Relaxed surfaces of WScC (F-43m)

Miller indices refer to the conventional cell with roughly a = 8.9 Å. A slab's termination, or an adsorbate's site, needn't be the most stable one. Unless it was free, the lattice is the bulk crystal's, which may come from another functional.

A (100) slab (12 C, 12 Sc and 12 W atoms, net moment 2.9 μB), relaxed in r2SCAN:
36
Lattice="6.2149 0 0 0 6.2149 0 0 0 25.9358" pbc="T T F"
Sc 0 1.628 7.308
Sc 0 4.587 7.308
C 1.647 3.107 7.379
C 4.568 3.107 7.379
W 3.107 1.682 7.68
W 3.107 4.533 7.68
C 3.107 1.669 9.614
C 3.107 4.546 9.614
Sc 1.552 0 9.66
Sc 4.663 0 9.66
W 1.305 3.107 9.691
W 4.91 3.107 9.691
Sc 3.107 1.54 11.81
Sc 3.107 4.675 11.81
C 1.475 0 11.913
C 4.74 0 11.913
W 0 1.484 11.901
W 0 4.731 11.901
W 1.484 0 14.035
W 4.731 0 14.035
C 0 1.475 14.023
C 0 4.74 14.023
Sc 1.54 3.107 14.126
Sc 4.675 3.107 14.126
W 3.107 1.305 16.245
W 3.107 4.91 16.245
Sc 0 1.552 16.275
C 1.669 3.107 16.322
C 4.546 3.107 16.322
Sc 0 4.663 16.275
W 1.682 3.107 18.256
W 4.533 3.107 18.256
Sc 1.628 0 18.628
Sc 4.587 0 18.628
C 3.107 1.647 18.557
C 3.107 4.568 18.557

A (111) slab (12 C, 12 Sc and 12 W atoms, net moment 4.2 μB), relaxed in r2SCAN with the first 12 atoms held:
36
Lattice="6.2149 0 0 -3.1075 5.3823 0 0 0 28.7344" pbc="T T F"
Sc 1.519 0.877 12.524
Sc 4.696 0.877 12.524
Sc 3.107 3.628 12.524
W 0 3.588 12.565
C 0 1.894 13.814
C -1.467 4.435 13.814
C 1.467 4.435 13.814
Sc 0 0 15.005
W -1.509 2.717 15.029
W 1.509 2.717 15.029
W 0 5.331 15.029
C 0 3.588 16.21
Sc 3.107 0.051 7.39
Sc 1.598 2.665 7.39
Sc 4.617 2.665 7.39
W 0 0 7.685
C 1.499 0.865 8.733
C 4.716 0.865 8.733
C 3.107 3.652 8.733
Sc 3.107 1.794 9.934
W 0 1.776 9.971
W -1.569 4.494 9.971
W 1.569 4.494 9.971
C 0 0 11.134
Sc 0 1.838 17.609
W 3.107 1.794 17.631
Sc -1.515 4.463 17.609
Sc 1.515 4.463 17.609
C 3.107 0.077 18.919
C 1.62 2.653 18.919
C 4.595 2.653 18.919
W 1.626 0.938 20.048
W 4.589 0.938 20.048
W 3.107 3.505 20.048
Sc 0 3.588 20.209
C 3.107 1.794 21.153

A (311) slab (16 C, 16 Sc and 16 W atoms, net moment 5 μB), relaxed in r2SCAN with the first 19 atoms held:
48
Lattice="6.2149 0 0 -3.1075 10.3063 0 0 0 26.0777" pbc="T T F"
C 1.467 0.442 10.825
C 4.748 0.442 10.825
W 0 1.82 11.442
Sc 3.107 1.853 11.395
Sc -1.589 7.017 11.455
Sc 1.589 7.017 11.455
C 3.107 8.537 12.077
W -1.598 9.851 12.729
W 1.598 9.851 12.729
W 0 4.712 12.805
Sc 3.107 4.727 12.75
C 0 0.885 13.328
C -1.467 6.064 13.476
C 1.467 6.064 13.476
Sc 3.107 7.475 14.045
Sc 1.519 2.332 14.105
Sc 4.696 2.332 14.105
W 0 7.442 14.092
C 0 3.852 14.727
Sc 0 4.028 7.356
W 3.107 3.979 7.782
C 1.625 5.327 8.109
C 4.59 5.327 8.109
Sc 0 6.719 8.6
Sc 1.539 1.438 8.796
Sc 4.676 1.438 8.796
W 3.107 6.481 9.011
C 3.107 2.946 9.433
Sc 0 9.436 10.097
W 1.313 4.238 10.156
W 4.902 4.238 10.156
W 3.107 9.362 10.235
C 3.107 5.531 10.714
W -1.501 5.126 15.343
W 1.501 5.126 15.343
W 0 10.109 15.281
Sc 3.107 10.287 15.402
C 1.626 1.357 16.028
C 4.589 1.357 16.028
C 0 6.342 16.147
W 3.107 2.796 16.529
Sc 0 2.867 16.78
Sc -1.468 7.852 16.864
Sc 1.468 7.852 16.864
C 0 9.353 17.486
W 1.684 0.504 17.772
W 4.531 0.504 17.772
C 3.107 1.817 18.352

A (211) slab (24 C, 24 Sc and 24 W atoms, net moment 8.7 μB), relaxed in r2SCAN with the first 30 atoms held:
72
Lattice="6.2149 0 0 0 15.2234 0 0 0 27.3586" pbc="T T F"
W 1.509 14.607 11.909
W 4.706 14.607 11.909
Sc 1.589 6.963 11.955
Sc 4.626 6.963 11.955
C 1.64 10.748 11.985
C 4.574 10.748 11.985
C 0 0.599 12.732
Sc 3.107 4.483 12.832
C 3.107 8.352 12.832
Sc 0 12.038 12.792
W 3.107 11.997 12.832
W 0 4.458 12.884
Sc 1.519 1.889 13.749
Sc 4.696 1.889 13.749
W 1.598 9.533 13.704
W 4.617 9.533 13.704
C 1.467 5.673 13.779
C 4.748 5.673 13.779
C 3.107 10.748 14.526
C 0 3.278 14.626
W 0 6.923 14.626
Sc 3.107 6.963 14.586
Sc 0 14.632 14.626
W 3.107 14.607 14.678
W 1.509 4.458 15.498
W 4.706 4.458 15.498
Sc 1.589 12.038 15.544
Sc 4.626 12.038 15.544
C 1.64 0.599 15.573
C 4.574 0.599 15.573
Sc 0 4.802 7.381
W 3.107 4.689 7.782
Sc 1.558 2.018 8.351
Sc 4.657 2.018 8.351
C 1.625 5.95 8.353
C 4.59 5.95 8.353
Sc 0 7.231 9.083
Sc 3.107 14.698 9.144
C 3.107 3.382 9.235
W 3.107 6.915 9.462
W 0 14.696 9.459
Sc 1.531 11.998 10.109
Sc 4.684 11.998 10.109
C 1.509 0.656 10.163
C 4.705 0.656 10.163
W 1.315 4.508 10.159
W 4.9 4.508 10.159
W 0 1.865 11.027
Sc 3.107 1.983 10.973
C 3.107 5.654 10.96
C 0 13.375 11.01
Sc 0 9.56 11.078
W 3.107 9.486 11.164
W 0 9.368 16.294
W 3.107 1.82 16.359
Sc 3.107 9.485 16.41
C 3.107 13.41 16.443
Sc 0 1.935 16.485
C 0 5.502 16.481
W 1.634 14.597 17.229
W 4.581 14.597 17.229
C 1.483 10.742 17.276
C 4.732 10.742 17.276
Sc 1.474 6.848 17.439
Sc 4.741 6.848 17.439
C 3.107 0.567 17.981
W 0 12.021 18.041
C 0 8.205 18.317
Sc 3.107 12.076 18.268
W 1.438 9.581 18.844
W 4.777 9.581 18.844
C 0 10.776 19.64
